Relaxed structures from a DFT study of these cases:
- a Ga vacancy near the interface of amorphous Al2O3 on amorphous InGa3Zn2O8
- a Ga vacancy with added 3 H near the interface of amorphous Al2O3 on amorphous InGa3Zn2O8

They can include metastable forms and reference structures, such as a clean host or a free molecule. Learned potentials proposed many of the starting structures, and made any amorphous part.

A periodic cell (Al52Ga29H3In10O158Zn20), relaxed in r2SCAN:
272
Lattice="11 0 0 0 11 0 0 0 25.3497" pbc="T T T"
Ga 8.361 3.899 0.229
O 7.856 9.373 0.228
O 0.274 9.906 0.278
In 2.51 3.902 0.431
Zn 7.553 0.329 0.708
Zn 3.599 0.678 0.679
O 5.617 7.196 0.764
Ga 9.577 9.086 0.925
Ga 5.534 5.233 0.968
Ga 3.417 7.34 1.009
O 5.777 3.189 1.213
O 3.676 5.471 1.159
O 8.938 5.459 1.162
In 10.97 6.185 1.245
O 1.499 7.727 1.196
O 8.978 2.815 1.611
O 2.983 2.292 1.678
Zn 10.925 2.868 1.695
O 3.284 10.1 1.722
O 0.353 0.984 1.761
Zn 1.431 9.713 1.896
O 8.974 10.549 2.133
O 6.265 0.35 2.177
O 0.776 4.466 2.333
O 9.857 7.789 2.326
Ga 6.024 2.091 2.627
O 5.989 5.498 2.812
Zn 8.293 6.393 2.775
O 3.906 7.815 2.787
O 7.252 7.984 3.137
Ga 10.275 0.375 3.156
Zn 8.691 3.656 3.282
Ga 5.604 7.282 3.318
Ga 3.833 9.855 3.447
Ga 2.808 2.011 3.458
In 7.276 10.007 3.464
O 0.367 9.827 3.596
O 7.267 2.442 3.95
O 4.634 2.528 3.88
Zn 4.766 4.565 3.926
O 0.955 6.716 3.886
Ga 10.708 8.065 3.955
O 2.845 0.341 4.123
Ga 1.26 4.811 4.087
O 9.995 1.857 4.274
O 8.718 5.223 4.309
Zn 2.796 7.136 4.361
O 5.405 9.772 4.385
O 1.743 2.947 4.583
O 3.103 5.202 4.72
O 8.653 10.68 4.919
O 2.944 8.923 5.053
Zn 1.586 10.348 5.125
Ga 8.296 1.516 5.22
O 5.124 7.223 5.156
Ga 5.472 2.433 5.583
O 5.889 4.245 5.633
O 10.025 7.988 5.629
Zn 10.722 2.885 5.843
O 0.518 4.692 5.838
Ga 4.629 8.868 5.972
O 6.646 1.141 6.146
In 7.807 4.974 6.211
Zn 4.796 5.863 6.416
O 8.766 2.849 6.508
In 2.438 3.883 6.557
Zn 10.729 6.318 6.59
In 9.103 9.557 6.675
O 0.525 10.299 6.678
O 4.033 2.457 6.765
O 4.54 10.447 7.002
O 7.057 9.144 7.138
O 0.959 2.44 7.426
O 1.342 7.05 7.421
O 9.181 5.728 7.5
Ga 6.318 10.805 7.451
O 6.332 5.996 7.621
Ga 0.838 8.735 7.732
Zn 1.516 0.567 7.753
O 3.664 5.112 7.808
O 4.215 8.033 7.81
O 8.756 0.2 8.09
Ga 4.425 1.931 8.478
In 8.026 2.208 8.477
O 10.104 8.826 8.453
O 6.108 1.204 8.722
Zn 2.836 6.725 8.723
In 6.22 7.831 8.709
Ga 3.867 9.778 8.679
O 3.139 0.73 8.903
Ga 5.452 4.819 8.933
O 2.022 9.52 8.856
O 7.116 3.985 9.09
Ga 0.348 2.689 9.19
Zn 8.781 5.094 9.261
O 9.642 3.2 9.531
O 5.545 9.745 9.563
O 0.215 0.824 9.651
O 4.472 3.303 9.718
O 1.59 3.898 9.821
Ga 9.553 10.913 9.786
Ga 9.517 7.898 9.917
O 5.016 6.32 9.976
O 7.764 7.398 10.014
Zn 1.862 10.951 10.345
O 10.032 6.209 10.368
Zn 6.288 0.267 10.593
O 8.199 1.004 10.566
O 2.012 6.894 10.569
Ga 3.011 3.197 10.815
H 5.36 6.491 10.887
O 9.832 9.464 10.984
In 0.706 5.348 11.188
O 3.03 9.735 11.273
O 2.348 1.609 11.459
In 9.136 2.595 11.682
Zn 7.853 6.348 11.727
Ga 2.239 8.206 11.841
O 5.264 1.072 12.042
O 10.977 3.513 12.079
O 8.231 4.51 12.106
O 3.298 4.286 12.305
O 5.969 6.846 12.443
Zn 3.654 0.125 12.498
H 4.421 7.543 12.615
O 10.251 1.026 12.806
Ga 1.03 1.479 12.799
Ga 9.892 9.103 12.842
O 8.506 7.846 12.948
O 0.672 8.3 12.967
H 2.874 3.822 13.06
Zn 4.883 5.268 13.052
O 3.555 7.604 13.09
O 0.692 5.628 13.287
Ga 6.1 2.01 13.359
O 1.954 10.998 13.489
O 7.983 2.148 13.573
O 6.041 3.824 13.601
Ga 6.763 8.217 13.554
O 6.535 10.014 13.736
Al 7.869 4.134 13.803
Al 0.173 4.05 13.866
O 1.422 2.771 13.995
Al 0.739 7.05 14.265
O 9.738 10.011 14.435
Ga 9.43 0.942 14.57
O 9.536 4.036 14.575
O 7.526 5.651 14.787
O 4.271 5.738 14.971
Al 3.78 7.554 14.977
O 5.504 1.427 15.056
O 5.819 7.645 15.124
Al 2.041 10.483 15.145
O 3.428 9.362 15.153
Al 6.452 10.888 15.242
O 2.134 6.815 15.258
O 10.376 7.286 15.319
O 3.248 3.444 15.617
Al 5.914 5.805 15.665
Al 8.817 6.504 15.731
O 10.558 1.908 15.834
Al 1.59 2.549 15.798
O 0.813 4.298 15.807
Al 2.611 5.113 15.792
O 8.05 0.396 15.862
Al 10.013 9.001 15.943
O 2.333 0.954 16.049
O 0.729 9.662 16.05
Al 4.78 2.759 16.122
O 8.336 8.232 16.097
Al 9.884 3.576 16.357
O 5.872 4.146 16.48
O 5.799 9.853 16.507
Al 6.674 8.267 16.732
Al 4.137 9.427 16.792
O 8.176 2.879 16.943
O 9.053 5.194 16.929
O 4.083 7.683 16.985
O 6.749 6.41 17.192
Al 8.05 1.216 17.445
Al 7.394 4.413 17.369
O 4.421 1.954 17.633
O 2.641 5.331 17.558
O 2.969 10.232 17.704
O 1.63 2.59 17.769
Al 1.217 9.655 17.786
Al 2.782 1.068 17.91
Al 2.925 6.984 18.129
O 10.28 9.14 18.113
O 10.419 3.496 18.182
O 1.486 7.985 18.238
O 6.641 0.639 18.336
Al 1.296 4.36 18.332
O 9.455 0.833 18.459
Al 0.019 1.831 18.528
O 6.947 8.578 18.465
O 0.982 0.242 18.59
O 0.223 5.756 18.594
Al 9.565 5.078 18.945
Al 7.344 6.864 18.927
Al 10.842 7.464 18.956
O 7.608 4.795 19.086
O 9.09 6.887 19.079
Al 5.238 1.592 19.192
Al 9.552 10.277 19.343
Al 6.479 10.099 19.391
O 4.82 9.383 19.642
O 3.495 0.992 19.668
O 3.557 6.813 19.751
O 6.054 2.94 20.129
O 1.989 4.264 20.059
O 6.059 6.47 20.091
O 8.06 10.108 20.237
O 0.558 1.929 20.25
Al 1.078 0.181 20.48
Al 6.242 4.727 20.523
O 5.801 0.49 20.621
Al 4.997 7.858 20.629
O 2.207 9.777 20.598
O 9.879 4.721 20.673
O 0.273 7.53 20.679
Al 3.884 10.522 20.664
Al 3.036 5.52 20.813
O 10.534 10.349 20.776
Al 1.401 3.058 21.243
O 4.463 4.632 21.395
Al 6.654 1.845 21.481
Al 0.129 5.855 21.532
Al 1.819 8.177 21.532
O 6.335 8.611 21.615
O 1.887 6.268 21.917
O 3.682 8.193 21.883
Al 7.701 9.588 21.897
O 8.336 2.36 21.974
O 7.275 4.898 22.035
Al 8.963 4.23 22.144
O 1.097 0.429 22.279
O 2.776 2.468 22.255
O 0.503 3.999 22.399
O 4.007 10.945 22.484
Al 10.717 10.196 22.593
Al 4.215 3.418 22.667
O 9.188 9.07 22.724
O 5.707 2.483 22.847
O 9.863 6.051 22.765
O 7.191 0.111 22.861
Al 2.573 0.841 23.048
O 0.909 8.848 23.04
Al 8.524 1.372 23.463
Al 6.653 5.771 23.456
O 5.08 6.396 23.471
Al 4.283 7.914 23.489
Al 5.462 10.807 23.531
Al 9.318 7.486 23.552
O 10.027 0.491 23.88
O 9.322 3.782 23.944
Al 0.088 3.979 24.074
O 7.652 7.118 24.052
O 5.449 9.148 24.158
O 4.1 3.501 24.431
O 2.953 8.021 24.644
O 2.155 0.566 24.703
Al 5.756 2.61 24.772
O 6.69 4.582 24.837
Al 1.125 8.398 24.784
O 5.172 0.876 24.903
O 7.583 1.93 24.871
O 0.968 5.178 25.004
O 10.337 7.71 24.992
O 0.558 2.608 25.091
Al 6.642 8.197 25.078
Al 0.443 0.762 25.233

A periodic cell (Al52Ga29H3In10O158Zn20), relaxed in r2SCAN:
272
Lattice="11 0 0 0 11 0 0 0 25.3497" pbc="T T T"
Ga 8.363 3.848 0.231
O 7.883 9.348 0.241
O 0.267 9.892 0.287
In 2.513 3.902 0.421
Zn 7.579 0.294 0.693
Zn 3.595 0.68 0.659
Ga 5.566 5.205 0.935
O 5.791 7.17 0.908
Ga 3.312 7.312 1.016
Ga 9.59 9.053 0.952
O 3.707 5.479 1.128
O 5.79 3.136 1.209
O 8.936 5.412 1.17
In 10.942 6.155 1.207
O 1.455 7.712 1.2
O 8.978 2.764 1.619
O 2.987 2.294 1.662
Zn 10.927 2.852 1.69
O 3.277 10.119 1.717
O 0.373 0.966 1.769
Zn 1.431 9.747 1.899
O 6.289 0.281 2.148
O 9.004 10.521 2.156
O 0.786 4.46 2.301
O 9.884 7.751 2.356
Ga 6.043 2.016 2.603
O 3.927 7.832 2.716
O 6.044 5.414 2.781
Zn 8.33 6.342 2.806
Ga 5.655 7.242 3.091
Ga 10.306 0.354 3.169
O 7.317 7.939 3.231
Zn 8.672 3.575 3.297
Ga 2.819 1.975 3.432
Ga 3.86 9.849 3.426
In 7.319 9.971 3.467
O 0.392 9.811 3.621
O 4.659 2.461 3.86
Zn 4.818 4.485 3.866
O 1.049 6.725 3.895
O 7.274 2.315 3.966
Ga 1.29 4.823 4.039
Ga 10.771 8.034 3.97
O 2.854 0.319 4.118
O 10.009 1.817 4.3
O 8.768 5.144 4.314
Zn 2.928 7.097 4.332
O 5.436 9.832 4.375
O 1.728 2.91 4.537
O 3.146 5.129 4.608
O 5.117 7.211 5.001
O 3 8.901 5.027
O 8.684 10.611 4.964
Zn 1.637 10.294 5.14
Ga 8.34 1.447 5.264
Ga 5.532 2.351 5.55
O 5.978 4.162 5.589
O 10.149 7.964 5.681
Zn 10.715 2.935 5.829
O 0.578 4.699 5.8
Ga 4.716 8.866 5.904
O 6.716 1.121 6.233
In 7.878 4.914 6.223
Zn 4.978 5.817 6.24
In 2.5 3.781 6.412
O 8.807 2.814 6.528
Zn 10.807 6.281 6.643
O 4.057 2.328 6.697
In 9.114 9.477 6.713
O 0.669 10.249 6.757
O 4.597 10.44 6.994
O 7.086 9.091 7.199
O 0.968 2.5 7.437
O 3.79 4.973 7.55
O 9.253 5.651 7.511
Ga 6.366 10.762 7.51
O 6.378 5.989 7.582
O 1.383 6.991 7.601
Zn 1.471 0.653 7.737
O 4.304 8.045 7.672
Ga 0.906 8.715 7.823
O 8.781 0.178 8.101
Ga 4.407 1.852 8.432
Zn 3.122 6.614 8.367
In 8.012 2.192 8.499
O 10.154 8.817 8.489
Ga 3.888 9.739 8.631
O 3.105 0.636 8.85
O 6.091 1.161 8.778
Ga 5.413 4.782 8.838
In 6.199 7.768 8.771
O 7.084 3.975 9.071
O 2.117 9.273 9.077
Ga 0.339 2.764 9.194
Zn 8.734 5.151 9.294
O 0.259 0.851 9.64
O 9.622 3.205 9.561
O 4.393 3.266 9.618
O 5.521 9.703 9.601
O 4.711 6.258 9.783
Ga 9.582 10.931 9.799
O 1.547 4.001 9.853
O 7.825 7.258 9.945
Ga 9.536 7.911 9.969
H 1.757 7.641 10.116
O 10.139 6.234 10.307
Zn 1.919 10.979 10.351
O 8.199 0.994 10.566
Zn 6.247 0.288 10.663
Ga 2.998 3.285 10.796
O 1.882 7.15 10.95
O 9.874 9.487 11.01
In 0.648 5.342 11.315
O 3.054 9.865 11.438
O 2.36 1.705 11.479
In 9.133 2.587 11.691
Zn 4.532 6.244 11.723
Zn 7.829 6.383 11.787
O 3.3 4.676 12.025
O 5.262 1.241 12.078
O 0.006 3.479 12.144
O 8.313 4.547 12.08
Ga 2.115 8.551 12.227
O 6.099 7.045 12.381
Zn 3.638 0.353 12.583
O 10.213 1.012 12.817
Ga 0.979 1.555 12.79
O 8.534 7.924 12.944
H 4.296 8.334 12.864
Ga 9.837 9.218 12.908
H 3.363 4.424 12.961
O 3.593 7.701 13.087
O 0.581 8.401 13.229
Ga 6.07 2.184 13.431
O 0.584 5.679 13.385
O 1.896 0.035 13.493
O 7.946 2.209 13.533
Ga 6.799 8.264 13.62
O 6.079 4.018 13.707
O 6.473 10.054 13.724
Al 7.965 4.176 13.781
Al 0.191 4.053 13.972
O 1.379 2.736 14.071
Al 0.603 7.058 14.462
O 9.675 10.086 14.508
Ga 9.402 0.989 14.622
O 9.548 3.93 14.604
O 7.607 5.68 14.74
O 4.077 5.675 14.868
Al 5.806 5.383 14.963
Al 3.776 7.466 15.04
O 5.455 1.469 15.06
O 5.74 7.529 15.056
O 3.334 9.323 15.137
Al 1.962 10.477 15.149
Al 6.408 10.911 15.242
O 2.068 6.847 15.341
O 10.246 7.301 15.514
O 3.207 3.405 15.687
O 0.805 4.301 15.839
Al 2.59 5.096 15.805
O 7.979 0.474 15.865
O 10.521 1.884 15.93
Al 1.573 2.528 15.853
Al 8.613 6.58 15.95
O 8.175 8.368 16.04
Al 9.902 9.043 16.017
O 2.308 0.919 16.079
O 0.662 9.671 16.069
Al 4.739 2.757 16.179
Al 9.82 3.558 16.409
O 5.819 4.179 16.389
O 5.721 9.834 16.451
Al 6.503 8.17 16.695
Al 4.067 9.438 16.753
O 8.094 2.92 16.979
O 9.073 5.164 16.96
O 4.101 7.693 17.004
O 6.973 6.42 17.169
Al 7.313 4.52 17.32
Al 7.994 1.253 17.466
O 2.622 5.322 17.58
O 4.389 1.944 17.677
O 2.94 10.208 17.74
O 1.605 2.564 17.797
Al 1.179 9.639 17.786
Al 2.75 1.044 17.94
Al 2.913 6.978 18.129
O 10.224 9.135 18.111
O 10.395 3.472 18.212
O 1.458 7.972 18.24
O 6.591 0.627 18.338
Al 1.28 4.344 18.347
O 6.848 8.568 18.431
O 9.396 0.828 18.482
Al 10.98 1.807 18.536
O 0.941 0.215 18.605
O 0.209 5.73 18.648
Al 9.524 5.053 18.934
Al 7.34 6.893 18.918
Al 10.825 7.444 18.96
O 7.564 4.784 19.082
O 9.08 6.887 19.089
Al 5.206 1.581 19.225
Al 6.441 10.086 19.356
Al 9.505 10.264 19.352
O 3.461 0.97 19.702
O 4.806 9.374 19.704
O 3.536 6.809 19.758
O 6.013 2.942 20.145
O 1.999 4.229 20.064
O 6.05 6.477 20.085
O 8.008 10.034 20.232
O 0.537 1.904 20.259
Al 1.05 0.158 20.486
Al 6.253 4.732 20.5
O 5.793 0.491 20.64
O 2.183 9.749 20.623
O 9.837 4.708 20.673
O 0.246 7.532 20.686
Al 4.979 7.839 20.651
Al 3.853 10.504 20.689
Al 3.02 5.505 20.811
O 10.493 10.345 20.783
Al 1.397 3.029 21.24
O 4.456 4.658 21.435
Al 6.632 1.854 21.479
Al 0.099 5.839 21.503
Al 1.8 8.146 21.54
O 6.294 8.549 21.712
O 1.852 6.24 21.904
O 3.662 8.132 21.917
Al 7.668 9.542 21.904
O 8.318 2.335 21.979
O 7.261 4.888 22.038
Al 8.948 4.208 22.148
O 1.083 0.405 22.286
O 2.774 2.447 22.264
O 0.481 3.961 22.385
O 3.995 10.905 22.506
Al 10.696 10.174 22.592
Al 4.208 3.411 22.672
O 9.172 9.046 22.721
O 9.868 6.029 22.772
O 7.184 0.062 22.883
O 5.7 2.475 22.856
Al 2.562 0.819 23.048
O 0.888 8.828 23.047
Al 8.506 1.325 23.452
Al 6.653 5.753 23.465
Al 9.32 7.466 23.546
Al 4.287 7.904 23.519
Al 5.459 10.764 23.546
O 5.088 6.39 23.635
O 10.015 0.464 23.884
O 9.316 3.772 23.947
Al 0.082 3.962 24.059
O 7.664 7.091 24.056
O 5.441 9.123 24.229
O 4.1 3.487 24.438
O 2.14 0.553 24.704
O 2.937 8.018 24.661
Al 5.757 2.582 24.766
O 6.7 4.541 24.832
Al 1.104 8.395 24.785
O 5.168 0.858 24.896
O 7.589 1.901 24.868
O 0.977 5.162 24.981
O 10.326 7.691 24.998
O 0.538 2.594 25.092
Al 6.671 8.165 25.098
Al 0.43 0.749 25.226

A periodic cell (Al52Ga29H3In10O158Zn20), relaxed in r2SCAN:
272
Lattice="11 0 0 0 11 0 0 0 25.3497" pbc="T T T"
Ga 8.366 3.861 0.241
O 7.886 9.352 0.244
O 0.272 9.896 0.293
In 2.519 3.905 0.427
Zn 7.585 0.302 0.7
Zn 3.602 0.68 0.669
Ga 5.566 5.211 0.945
O 5.771 7.178 0.901
Ga 3.33 7.32 1.026
Ga 9.594 9.058 0.955
O 3.707 5.481 1.138
O 5.793 3.145 1.214
O 8.94 5.424 1.176
In 10.95 6.162 1.215
O 1.465 7.718 1.205
O 8.983 2.776 1.624
O 2.992 2.296 1.667
Zn 10.932 2.857 1.701
O 3.284 10.117 1.723
O 0.376 0.971 1.776
Zn 1.437 9.747 1.905
O 6.289 0.295 2.151
O 9.006 10.528 2.154
O 0.788 4.468 2.31
O 9.887 7.757 2.359
Ga 6.043 2.03 2.612
O 3.929 7.834 2.736
O 6.044 5.425 2.79
Zn 8.332 6.349 2.813
Ga 5.654 7.248 3.126
Ga 10.304 0.358 3.173
O 7.317 7.948 3.224
Zn 8.678 3.584 3.305
Ga 2.822 1.988 3.439
Ga 3.863 9.853 3.436
In 7.317 9.98 3.463
O 0.393 9.815 3.621
O 4.659 2.475 3.869
Zn 4.819 4.501 3.885
O 1.055 6.734 3.9
O 7.275 2.332 3.97
Ga 1.296 4.832 4.048
Ga 10.774 8.038 3.972
O 2.858 0.328 4.119
O 10.002 1.827 4.294
O 8.764 5.154 4.325
Zn 2.927 7.111 4.359
O 5.442 9.835 4.377
O 1.732 2.926 4.54
O 3.148 5.145 4.634
O 5.129 7.216 5.027
O 3.012 8.915 5.045
O 8.682 10.625 4.956
Zn 1.64 10.305 5.138
Ga 8.332 1.458 5.269
Ga 5.522 2.365 5.564
O 5.971 4.176 5.605
O 10.14 7.961 5.679
Zn 10.723 2.927 5.811
O 0.568 4.705 5.804
Ga 4.739 8.882 5.921
O 6.71 1.137 6.238
In 7.871 4.918 6.234
Zn 4.959 5.825 6.273
In 2.487 3.804 6.44
O 8.804 2.822 6.534
O 4.049 2.354 6.709
Zn 10.79 6.275 6.651
In 9.093 9.47 6.693
O 0.631 10.264 6.729
O 4.616 10.459 7.005
O 7.058 9.082 7.152
O 0.956 2.477 7.396
O 9.232 5.671 7.53
Ga 6.391 10.775 7.53
O 3.769 5.001 7.59
O 6.362 5.985 7.614
O 1.363 7.004 7.592
Zn 1.485 0.637 7.723
O 4.305 8.058 7.685
Ga 0.882 8.729 7.787
O 8.689 0.154 8.085
Ga 4.402 1.871 8.441
Zn 3.097 6.651 8.395
In 7.987 2.21 8.502
O 10.135 8.839 8.487
Ga 3.891 9.759 8.633
In 6.222 7.785 8.749
O 3.102 0.653 8.85
O 6.082 1.181 8.79
Ga 5.401 4.806 8.895
O 2.101 9.308 9.018
Ga 0.307 2.745 9.144
O 7.071 3.99 9.112
Zn 8.737 5.148 9.318
O 9.604 3.199 9.545
O 0.221 0.835 9.584
O 4.384 3.282 9.639
O 5.537 9.711 9.598
O 1.513 3.985 9.769
O 4.692 6.305 9.819
Ga 9.56 10.903 9.761
O 7.825 7.281 9.961
Ga 9.547 7.909 9.978
H 1.662 7.676 10.082
Zn 1.869 10.957 10.332
O 10.137 6.23 10.353
O 8.202 0.979 10.556
Zn 6.253 0.295 10.668
Ga 2.939 3.265 10.749
O 1.887 7.156 10.873
O 9.891 9.493 11.001
In 0.715 5.335 11.304
O 2.322 1.67 11.43
O 3.029 9.86 11.394
In 9.145 2.562 11.675
Zn 4.534 6.726 11.661
Zn 7.928 6.368 11.808
O 5.264 1.236 12.085
O 0.016 3.466 12.126
O 2.968 4.508 12.136
O 8.352 4.513 12.082
Ga 2.209 8.497 12.24
Zn 3.645 0.312 12.539
O 6.202 6.911 12.489
O 10.232 1.017 12.83
Ga 0.995 1.562 12.78
H 2.674 3.985 12.909
O 8.565 7.95 12.943
Ga 9.881 9.228 12.903
O 3.507 7.54 13.072
O 0.618 8.416 13.22
Ga 6.072 2.187 13.429
O 0.513 5.682 13.385
O 1.921 0.069 13.499
O 7.948 2.179 13.519
Ga 6.8 8.274 13.591
O 6.125 4.022 13.733
O 6.499 10.054 13.74
Al 7.993 4.145 13.774
H 3.849 5.313 13.831
Al 0.157 4.046 13.934
O 1.411 2.779 14.052
Al 0.627 7.07 14.434
O 9.701 10.094 14.511
Ga 9.411 0.99 14.62
O 9.551 3.863 14.612
O 4.114 5.609 14.718
O 7.706 5.677 14.735
Al 5.926 5.452 14.925
Al 3.759 7.523 14.877
O 5.464 1.494 15.074
O 5.741 7.459 15.06
O 3.33 9.319 15.116
Al 1.976 10.493 15.141
Al 6.413 10.922 15.248
O 2.102 6.78 15.32
O 10.3 7.314 15.532
O 3.192 3.455 15.696
O 7.99 0.48 15.87
O 10.561 1.875 15.942
Al 1.554 2.518 15.851
O 0.764 4.289 15.859
Al 2.463 5.08 15.881
Al 8.672 6.589 15.958
O 8.204 8.367 16.036
Al 9.929 9.054 16.012
O 2.336 0.936 16.072
O 0.687 9.684 16.071
Al 4.745 2.809 16.171
Al 9.846 3.557 16.42
O 5.817 4.255 16.37
O 5.722 9.808 16.427
Al 6.531 8.164 16.686
Al 4.07 9.395 16.734
O 8.097 2.929 16.981
O 9.105 5.164 16.968
O 4.093 7.653 16.974
O 7.013 6.428 17.166
Al 7.329 4.536 17.314
Al 8 1.259 17.468
O 2.607 5.315 17.619
O 4.406 1.992 17.673
O 2.963 10.207 17.718
O 1.615 2.565 17.802
Al 1.2 9.641 17.786
Al 2.778 1.051 17.928
Al 2.928 6.979 18.138
O 10.242 9.137 18.113
O 10.406 3.466 18.232
O 1.471 7.97 18.237
O 6.591 0.624 18.326
Al 1.273 4.325 18.405
O 6.857 8.571 18.423
O 9.404 0.827 18.482
Al 10.993 1.797 18.537
O 0.961 0.212 18.607
O 0.218 5.727 18.673
Al 9.53 5.056 18.945
Al 7.354 6.901 18.92
Al 10.838 7.448 18.965
O 7.575 4.79 19.08
O 9.093 6.894 19.094
Al 5.222 1.592 19.217
Al 6.448 10.086 19.353
Al 9.515 10.262 19.352
O 3.487 0.97 19.683
O 4.816 9.37 19.706
O 3.547 6.805 19.766
O 6.031 2.946 20.146
O 2.008 4.221 20.094
O 6.062 6.481 20.083
O 8.016 10.034 20.229
O 0.551 1.902 20.261
Al 1.059 0.156 20.488
Al 6.265 4.736 20.504
O 5.806 0.495 20.635
O 2.198 9.755 20.623
O 9.842 4.713 20.683
O 0.258 7.542 20.691
Al 4.989 7.84 20.659
Al 3.87 10.511 20.686
Al 3.029 5.507 20.827
O 10.501 10.348 20.786
Al 1.398 3.018 21.264
O 4.466 4.657 21.438
Al 6.642 1.855 21.483
Al 0.103 5.848 21.509
Al 1.81 8.152 21.548
O 6.306 8.55 21.712
O 1.856 6.243 21.913
O 3.669 8.134 21.921
Al 7.677 9.546 21.904
O 8.327 2.34 21.986
O 7.269 4.893 22.042
Al 8.957 4.212 22.158
O 1.091 0.409 22.288
O 2.784 2.444 22.273
O 0.477 3.956 22.397
O 4.006 10.909 22.504
Al 10.703 10.179 22.598
Al 4.217 3.412 22.677
O 9.18 9.05 22.724
O 9.873 6.038 22.776
O 7.19 0.067 22.881
O 5.709 2.476 22.859
Al 2.572 0.816 23.056
O 0.898 8.835 23.053
Al 8.512 1.329 23.459
Al 6.659 5.757 23.47
Al 4.292 7.906 23.524
Al 5.466 10.77 23.549
O 5.091 6.391 23.624
Al 9.324 7.472 23.553
O 10.023 0.469 23.887
O 9.319 3.78 23.958
Al 0.085 3.963 24.072
O 7.667 7.095 24.064
O 5.447 9.127 24.227
O 4.107 3.492 24.442
O 2.147 0.552 24.71
O 2.945 8.021 24.667
Al 5.763 2.587 24.773
O 6.703 4.548 24.839
Al 1.113 8.399 24.792
O 5.17 0.863 24.898
O 7.593 1.903 24.873
O 0.981 5.166 24.988
O 10.333 7.697 25.002
O 0.545 2.596 25.101
Al 6.672 8.17 25.104
Al 0.437 0.752 25.235
